Relaxed structures: amorphous Zn77Hf23 oxide

A learned potential made each cell by melting and quenching, and DFT then relaxed it at 0 K.

A cell of the glass, with its volume free (Hf10O54Zn34), relaxed in r2SCAN+rVV10:
98
Lattice="10.727 0 0 0 10.727 0 0 0 10.727" pbc="T T T"
O 1.342 0.945 0.33
O 3.673 6.511 0.386
O 7.741 7.509 0.39
Hf 5.791 6.819 0.536
Zn 1.767 7.483 0.647
Zn 7.593 0.946 0.823
O 0.232 6.324 0.787
O 6.059 4.848 0.913
O 9.432 0.311 1.079
O 10.201 3.051 1.272
Hf 4.84 9.83 1.299
Zn 9.322 7.289 1.365
O 1.977 4.188 1.455
O 2.734 8.919 1.513
O 6.655 10.365 1.907
Zn 2.013 0.072 2.011
Zn 7.352 4.198 2.182
O 8.93 5.382 2.226
O 7.7 2.333 2.336
Hf 0.114 4.691 2.256
O 5.415 7.827 2.295
Hf 9.788 1.552 2.602
O 3.873 0.203 2.659
Zn 3.229 4.633 2.739
O 9.594 8.021 3.14
Zn 3.025 7.926 3.176
O 0.816 0.736 3.422
Zn 6.635 1.451 3.638
Zn 7.636 9.63 3.582
Zn 8.297 6.43 3.717
O 10.286 3.32 3.848
O 6.624 5.182 3.753
O 3.658 6.143 3.753
O 0.855 5.79 3.852
O 8.714 0.546 4.03
O 2.768 3.44 4.148
O 1.536 8.793 4.112
Hf 5.523 6.9 4.23
Zn 4.289 10.364 4.448
O 7.238 7.974 4.492
Zn 1.199 2.517 4.664
Hf 0.061 7.493 4.656
O 6.16 10.618 4.665
O 4.252 8.42 4.873
O 5.946 2.502 5.26
Zn 4.086 2.836 5.326
Zn 2.246 5.216 5.33
Hf 1.194 10.399 5.285
O 2.994 0.789 5.427
Zn 6.93 4.185 5.518
O 9.274 6.259 5.486
Zn 8.998 1.604 5.585
Zn 10.091 4.49 5.67
O 0.149 1.224 5.997
O 10.352 9.068 6.038
O 6.214 6.018 6.125
Zn 6.289 0.79 6.34
O 8.6 3.4 6.328
O 1.427 6.936 6.344
Zn 7.792 7.252 6.335
O 1.022 3.808 6.426
Zn 3.141 7.93 6.363
O 3.781 4.533 6.454
O 2.092 9.547 7.009
O 8.028 0.9 7.204
Zn 3.297 0.334 7.339
Zn 8.903 9.94 7.418
Zn 0.684 2.15 7.599
O 4.386 7.368 7.746
O 7.543 8.537 7.735
Hf 5.177 5.311 7.809
O 5.166 10.712 7.759
Zn 2.49 3.949 7.92
Hf 0.565 8.194 7.919
O 6.471 3.727 8.051
Zn 5.698 8.82 8.249
O 2.536 1.855 8.267
Hf 8.318 2.743 8.352
O 9.858 6.902 8.494
O 10.28 9.724 8.734
O 10.117 1.919 8.986
O 3.977 4.455 9.153
Zn 8.118 7.3 9.233
Zn 5.715 1.007 9.271
O 6.323 6.268 9.255
O 1.213 4.276 9.443
O 8.788 4.341 9.475
Zn 3.604 7.671 9.489
O 1.752 7.945 9.453
Zn 10.413 5.441 9.629
O 7.262 1.826 9.885
Zn 2.881 1.249 10.04
Zn 6.915 4.411 10
Zn 10.41 0.182 10.172
O 5.185 8.662 10.254
Zn 0.508 2.774 10.449
Zn 2.828 4.811 10.593
O 4.51 0.612 10.684

A cell of the glass, with its volume free (Hf10O54Zn34), relaxed in r2SCAN+rVV10:
98
Lattice="10.6805 0 0 0 10.6805 0 0 0 10.6805" pbc="T T T"
Zn 10.6 5.279 0.007
Hf 10.561 2.234 0.197
O 3.807 2.535 0.157
O 5.666 5.113 0.353
Zn 7.626 2.983 0.472
O 1.216 0.808 0.571
Zn 8.372 8.595 0.733
Zn 6.435 6.774 0.798
O 8.774 1.41 0.924
O 2.256 8.797 1.058
Zn 0.498 9.795 1.153
O 3.038 5.401 1.311
O 4.599 0.173 1.524
O 6.162 2.613 1.619
Hf 4.571 3.852 1.559
Zn 2.771 1.28 1.664
Zn 1.984 7.036 1.737
O 0.387 5.919 1.895
O 8.028 7.049 1.902
O 5.053 7.75 1.87
O 10.512 3.162 1.972
O 7.424 9.788 2.085
Zn 6.432 0.802 2.225
O 10.088 8.943 2.482
O 2.856 3.032 2.565
Hf 3.843 9.286 2.589
Hf 1.273 4.262 2.789
Zn 9.718 7.014 2.865
Zn 6.751 8.17 3.088
O 2.472 10.648 3.239
Zn 9.387 2.44 3.365
O 4.968 4.63 3.392
Zn 4.433 6.508 3.448
O 2.794 7.574 3.543
Hf 8.88 10.224 3.486
O 7.792 1.326 3.687
O 10.449 0.774 3.809
O 5.136 9.655 4.112
O 10.577 3.657 4.375
O 6.022 7.087 4.508
Zn 3.779 3.637 4.589
O 2.044 4.821 4.612
O 7.831 4.276 4.733
O 10.271 6.691 4.73
Hf 1.405 0.335 4.891
Zn 1.623 6.757 4.907
O 8.106 9.085 4.889
Zn 6.277 5.253 5.011
Zn 7.215 2.508 5.099
O 2.576 2.175 5.173
Zn 4.633 0.348 5.319
Zn 9.428 5.06 5.307
O 0.582 9.288 5.523
Zn 6.24 8.667 5.691
O 5.476 1.994 5.798
Zn 9.637 8.244 5.822
Hf 1.089 3.289 6.012
O 4.665 4.929 6.041
O 2.99 10.308 6.202
O 0.512 1.436 6.508
O 2.274 6.873 6.796
O 7.984 2.15 6.93
Zn 1.931 8.739 6.852
O 10.222 4.397 7.107
O 5.846 10.164 7.077
Zn 4.118 3.585 7.202
Zn 4.183 6.415 7.313
O 5.84 7.564 7.359
O 2.134 3.902 7.608
O 9.117 8.03 7.621
Hf 6.294 1.389 7.724
Zn 3.276 0.484 7.835
Zn 1.198 5.636 7.974
Zn 0.181 0.428 8.08
O 7.535 5.099 8.074
Zn 7.648 6.98 8.126
O 4.373 1.998 8.211
Hf 8.757 3.503 8.255
O 1.234 9.58 8.503
O 4.166 4.96 8.825
Hf 5.572 8.965 8.843
O 9.728 1.629 9.022
Zn 10.386 8.234 9.026
O 6.896 2.76 9.221
Zn 6.025 4.546 9.168
O 3.971 7.703 9.306
O 3.995 10.261 9.356
O 6.588 0.125 9.462
Zn 2.817 3.532 9.515
O 0.633 6.614 9.504
O 6.971 7.945 9.939
Zn 2.568 9.002 9.865
Zn 8.42 0.28 10.062
O 1.104 3.716 10.302
O 9.124 3.98 10.268
Zn 4.903 0.999 10.416
Zn 3.853 6.168 10.4
O 9.698 9.483 10.37

A cell of the glass, with its volume free (Hf10O54Zn34), relaxed in r2SCAN+rVV10:
98
Lattice="10.732 0 0 0 10.732 0 0 0 10.732" pbc="T T T"
O 2.911 1.721 0.009
O 0.164 1.308 0.382
Zn 4.107 6.021 0.384
Zn 1.144 7.423 0.441
Hf 1.694 0.053 0.554
O 0.348 9.202 0.661
O 8.282 7.112 0.775
Zn 4.562 1.285 0.869
O 8.163 1.739 0.852
Zn 2.425 3.484 0.853
O 3.656 9.96 0.868
O 6.888 4.545 1.2
O 5.19 7.453 1.279
O 3.909 4.495 1.553
Zn 9.575 8.512 1.78
O 7.922 9.827 1.815
O 0.195 6.863 1.988
Zn 0.28 1.858 2.286
Zn 5.604 3.602 2.323
Zn 8.046 5.709 2.256
Zn 4.056 8.619 2.339
O 5.647 1.588 2.355
O 1.297 3.459 2.377
O 1.684 0.485 2.5
Zn 0.386 5.072 2.609
Hf 7.585 1.036 2.67
O 9.312 4.566 3.214
Zn 7.011 8.822 3.287
O 9.588 1.325 3.467
Zn 3.361 4.668 3.519
O 7.667 6.996 3.736
Zn 1.083 7.637 3.679
O 2.66 8.713 3.717
O 10.103 8.92 3.678
O 5.351 4.732 3.872
O 1.849 5.784 3.989
O 5.29 8.337 4.023
O 7.312 2.525 4.057
Zn 2.1 10.569 4.171
O 7.602 10.416 4.343
Zn 5.822 6.514 4.469
Hf 9.184 3.125 4.567
Zn 9.204 7.344 4.729
Hf 9.654 10.312 5.072
Zn 3.981 8.873 5.285
O 0.264 3.455 5.448
O 3.039 3.902 5.404
Zn 6.312 3.915 5.383
O 3.527 0.169 5.467
O 0.133 6.859 5.506
Zn 6.823 0.907 5.606
Zn 3.616 2.105 5.731
Hf 1.301 5.145 5.841
O 0.805 10.64 5.883
O 9.086 1.336 6.011
O 8.203 4.152 6.064
O 5.558 2.267 6.177
O 5.638 5.766 6.312
O 9.1 8.819 6.378
Zn 0.515 1.903 6.604
Zn 4.111 4.704 6.921
O 3.319 8.641 7.079
O 2.305 1.823 7.327
Zn 10.147 7.327 7.31
O 6.838 0.154 7.419
O 2.508 5.806 7.367
Hf 2.526 10.495 7.384
O 10.551 5.267 7.534
Zn 7.704 9.254 7.845
Hf 8.992 4.03 7.904
Zn 6.444 6.204 7.939
Zn 8.82 1.014 7.955
Hf 5.676 1.761 8.234
O 10.24 2.43 8.186
O 4.518 3.438 8.295
O 4.213 0.314 8.429
Zn 3.46 7.272 8.402
O 7.61 2.513 8.51
O 7.652 7.574 8.698
Zn 2.86 2.716 8.978
O 7.537 5.012 8.991
Zn 1.256 5.637 8.991
O 1.597 10.136 9.128
O 9.003 10.247 9.138
O 10.585 7.286 9.235
O 5.118 6.753 9.379
Zn 10.597 9.282 9.447
O 1.644 3.972 9.844
Zn 9.045 6.193 9.93
Zn 4.523 9.947 9.92
Zn 0.077 2.822 10.047
O 2.556 6.79 10.145
O 9.391 4.139 10.185
O 6.365 9.609 10.211
O 5.813 2.053 10.258
Hf 7.456 3.313 10.504
Hf 6.549 7.695 10.547
Zn 8.001 10.672 10.716

A cell of the glass, with its volume free (Hf11O57Zn35), relaxed in r2SCAN+rVV10:
103
Lattice="10.7584 0 0 0 10.7584 0 0 0 10.7584" pbc="T T T"
Zn 7.041 2.421 -0.001
O 5.513 3.728 0.044
Hf 4.215 5.487 0.2
O 7.65 9.265 0.306
O 5.805 0.82 0.468
Hf 4.227 2.081 0.539
Hf 1.325 7.965 0.526
Zn 7.513 4.955 0.786
O 10.35 9.058 0.992
O 6.142 6.347 1.092
Zn 4.05 9.705 1.09
O 2.94 0.677 1.333
O 3.182 3.691 1.341
O 8.988 6.247 1.272
O 10.651 3.685 1.471
O 7.837 3.172 1.625
O 8.714 0.506 1.746
Zn 8.737 8.097 1.713
O 0.905 6.485 1.798
Zn 6.717 10.341 1.872
O 2.477 8.827 2.015
O 3.87 5.91 2.256
Zn 1.629 3.044 2.395
Hf 9.511 2.226 2.453
Zn 1.559 10.466 2.621
O 0.589 1.416 2.745
O 5.153 2.298 2.661
Hf 10.238 5.437 2.753
O 5.019 10.019 2.817
Zn 5.61 6.664 2.903
O 7.722 8.992 3.139
Hf 4.224 4.091 3.197
Zn 2.251 6.413 3.206
Zn 6.863 2.967 3.323
O 6.134 4.834 3.65
Zn 9.116 10.226 3.559
O 1.196 4.699 3.738
Zn 4.23 0.901 3.754
O 9.256 3.873 3.754
Zn 3.621 8.949 3.853
O 2.96 2.692 3.998
O 9.9 6.821 4.137
O 0.1 9.844 4.111
O 8.907 1.308 4.251
O 2.618 10.673 4.423
O 5.035 7.6 4.488
Zn 6.814 8.307 4.657
Zn 0.721 0.788 4.824
O 2.374 7.595 4.751
O 3.656 5.039 4.861
Zn 0.475 8.142 4.895
O 6.9 2.804 5.325
Hf 9.031 2.864 5.524
Hf 2.007 3.822 5.477
O 0.361 2.556 5.573
Zn 6.589 4.743 5.584
O 4.797 0.521 5.817
Zn 9.203 6.601 5.953
Hf 3.642 6.693 6.163
Zn 2.866 0.586 6.343
O 7.648 7.803 6.258
O 8.686 4.774 6.417
Zn 5.201 2.273 6.506
O 3.11 2.561 6.727
O 10.454 7.926 6.721
O 2.092 5.371 6.757
O 5.373 5.505 6.796
Zn 5.474 9.82 6.763
O 4.9 8.115 7.201
O 1.254 10.684 7.218
O 9.199 2.105 7.432
Zn 6.468 6.898 7.706
O 2.489 7.693 7.695
Zn 8.416 8.869 7.772
O 6.946 10.317 7.885
Zn 7.458 1.469 8.037
Zn 10.605 0.97 8.137
O 6.052 2.773 8.114
Zn 9.364 4.074 8.128
Hf 0.862 8.798 8.098
Zn 2.426 3.058 8.522
Zn 5.195 4.428 8.525
O 0.574 3.883 8.709
Zn 1.631 5.715 8.66
O 9.819 9.837 8.738
O 7.932 7.337 8.985
Zn 3.932 7.966 9.047
O 3.291 4.635 9.291
O 5.346 6.297 9.397
O 0.37 7.093 9.51
O 3.232 1.697 9.604
Zn 6.328 10.369 9.756
O 8.068 1.112 9.86
O 8.785 4.436 9.92
Zn 9.35 6.375 9.925
O 1.71 9.468 9.881
O 0.034 1.267 10.207
O 4.959 9.06 10.271
Zn 1.869 0.551 10.381
Zn 10.52 3.321 10.371
Zn 6.535 7.672 10.43
O 2.961 7.001 10.574
Hf 9.346 10.503 10.653

A cell of the glass, with its volume free (Hf10O54Zn34), relaxed in r2SCAN+rVV10:
98
Lattice="10.7273 0 0 0 10.7273 0 0 0 10.7273" pbc="T T T"
O 0.114 9.977 0.05
O 3.019 0.324 0.141
O 10.542 6.942 0.105
Zn 6.465 9.199 0.177
Zn 8.993 10.715 0.216
Hf 4.848 4.137 0.422
Hf 4.015 7.201 0.556
Zn 8.694 7.551 0.719
Zn 7.604 3.182 0.783
O 9.478 3.977 0.834
O 5.389 2.202 0.964
Hf 1.037 8.402 0.989
O 5.398 5.92 1.224
O 8.368 1.431 1.332
O 4.946 8.816 1.295
Zn 1.884 3.361 1.434
O 8.059 9.367 1.51
O 0.952 1.625 1.612
Zn 10.258 5.656 1.716
Zn 3.769 10.176 1.86
Zn 9.954 2.393 1.971
O 2.613 7.084 2.015
O 3.65 3.886 2.177
O 8.521 6.477 2.287
O 1.878 9.689 2.33
O 6.675 3.761 2.489
O 0.924 4.612 2.645
Zn 6.796 5.727 2.551
O 0.122 7.676 2.698
Zn 8.057 0.223 2.888
O 3.755 0.954 3.04
Hf 5.022 2.441 3.038
Zn 1.736 0.718 3.128
Zn 2.659 5.451 3.1
Zn 9.064 8.27 3.228
Zn 1.777 8.234 3.694
O 6.687 1.381 3.865
O 9.724 2.637 3.875
Zn 7.8 3.1 3.992
O 9.531 10.341 3.975
Zn 10.441 4.396 4.221
O 6.011 6.27 4.189
O 3.645 9.006 4.409
Zn 4.643 7.449 4.588
O 4.47 3.127 4.856
O 3.033 6.156 4.908
O 1.646 0.822 5.092
Zn 10.322 1.141 5.106
O 8.032 4.631 5.105
O 8.569 7.842 5.103
Zn 6.015 0.762 5.526
O 1.144 8.63 5.6
Zn 9.873 9.144 5.586
O 0.105 5.386 5.721
Hf 7.333 6.458 5.706
Zn 3.1 2.039 5.793
Zn 3.853 4.648 5.793
Hf 2.841 9.952 5.895
Zn 1.385 6.72 6.097
O 4.303 0.562 6.314
O 5.653 7.453 6.468
O 7.334 0.034 6.668
O 9.773 2.59 6.676
Zn 0.452 3.873 6.847
O 10.066 10.652 6.805
O 2.362 3.426 6.891
Zn 8.377 4.011 6.935
O 3.347 8.83 7.476
O 4.549 4.949 7.611
O 7.667 5.72 7.607
Hf 8.793 1.147 7.823
O 7.308 2.561 7.815
Hf 4.218 7.023 7.77
O 2.274 6.249 7.874
O 10.395 8.012 7.981
Zn 0.593 9.634 7.953
Zn 6.282 10.312 8.082
Zn 5.841 3.603 8.309
O 1.84 0.183 8.455
O 0.458 4.663 8.688
Zn 8.813 8.584 8.741
Hf 2.615 4.267 8.761
Zn 0.508 6.594 8.989
O 8.185 10.372 9.175
Zn 6.872 6.108 9.343
Zn 3.309 9.715 9.287
O 10.044 1.629 9.446
O 4.245 3.01 9.359
O 5.104 7.219 9.463
O 5.263 10.252 9.571
Zn 10.314 3.534 9.927
O 7.591 7.788 9.939
O 6.634 4.32 10.121
Zn 4.597 1.261 10.216
O 1.701 2.987 10.2
Hf 1.197 0.96 10.264
O 2.473 8.188 10.27
O 3.331 5.305 10.39

A cell of the glass, with its volume free (Hf10O54Zn34), relaxed in r2SCAN+rVV10:
98
Lattice="10.6546 0 0 0 10.6546 0 0 0 10.6546" pbc="T T T"
O 2.121 3.963 0.036
O 2.854 10.443 0.107
Hf 0.025 0.263 0.203
Hf 7.854 1.704 0.331
O 4.617 2.322 0.265
O 5.556 8.343 0.635
Zn 5.27 4.095 0.829
O 6.599 0.295 0.934
O 1.255 1.714 1.12
O 7.208 3.438 1.178
O 9.339 1.228 1.45
O 10.312 4.532 1.355
O 2.681 7.892 1.361
Zn 8.461 5.165 1.525
Zn 4.394 7.031 1.655
Zn 10.227 8.293 1.717
O 0.559 10.032 2.037
Zn 4.692 1.59 2.07
Hf 1.247 3.573 2.067
O 8.34 8.683 2.226
O 4.821 5.271 2.26
Hf 6.479 9.388 2.338
Hf 2.576 9.671 2.335
O 4.459 10.336 2.324
O 3.144 2.793 2.636
O 2.097 5.07 3.152
Zn 10.144 0.801 3.266
Zn 7.352 3.212 3.3
O 8.145 5.024 3.349
O 10.606 7.29 3.332
O 5.764 7.67 3.288
O 5.52 2.6 3.516
O 0.465 2.545 3.743
Hf 4.119 4.277 3.919
O 2.868 8.316 3.908
O 6.595 10.446 4.038
O 2.203 0.064 4.096
Zn 6.768 6.184 4.092
Zn 9.065 8.357 4.075
Zn 2.257 1.92 4.248
O 8.552 1.986 4.151
Hf 1.579 6.644 4.315
Zn 4.567 7.436 4.7
O 9.606 10.085 4.702
Zn 5.168 1.231 4.819
Zn 9.346 5.478 4.796
O 5.835 4.773 5.031
O 3.435 5.897 5.138
O 8.187 7.071 5.236
Hf 7.893 0.52 5.422
Zn 9.971 2.702 5.435
O 3.276 3.04 5.394
O 0.516 5.442 5.59
Hf 2.749 9.584 5.667
O 4.235 0.225 6.134
O 1.699 7.813 6.106
O 6.489 1.769 6.219
O 8.769 4.177 6.233
Zn 6.86 3.732 6.298
Zn 2.091 4.224 6.318
O 4.369 8.244 6.455
Zn 10.321 10.029 6.62
O 9.38 1.119 6.752
O 7.357 9.701 6.768
Zn 8.057 7.854 6.942
O 1.506 10.473 6.904
O 0.625 3.042 7.023
Zn 5.453 9.648 7.137
Zn 3.353 6.798 7.172
Zn 10.229 4.766 7.31
Zn 1.9 1.586 7.467
O 9.828 8.446 7.642
Zn 5.287 1.64 7.838
O 2.981 5.046 7.841
Zn 0.802 7.534 7.784
O 6.206 3.472 8.168
Zn 9.847 1.958 8.374
O 3.462 2.222 8.431
Zn 4.515 4.237 8.531
O 0.054 5.8 8.836
O 7.488 7.98 8.846
Zn 7.616 9.957 8.779
O 5.696 10.618 8.846
O 2.378 7.355 8.936
O 0.885 1.276 9.297
Zn 7.264 4.442 9.471
Zn 2.046 5.495 9.544
Zn 9.34 7.54 9.515
O 8.818 3.118 9.574
O 8.9 0.403 9.684
O 5.451 5.356 9.962
Zn 6.423 7.046 10.139
Zn 10.025 4.557 10.157
Hf 2.706 2 10.326
Zn 2.098 8.605 10.293
O 8.283 5.949 10.424
O 10.64 8.755 10.484
Zn 4.895 10.129 10.559
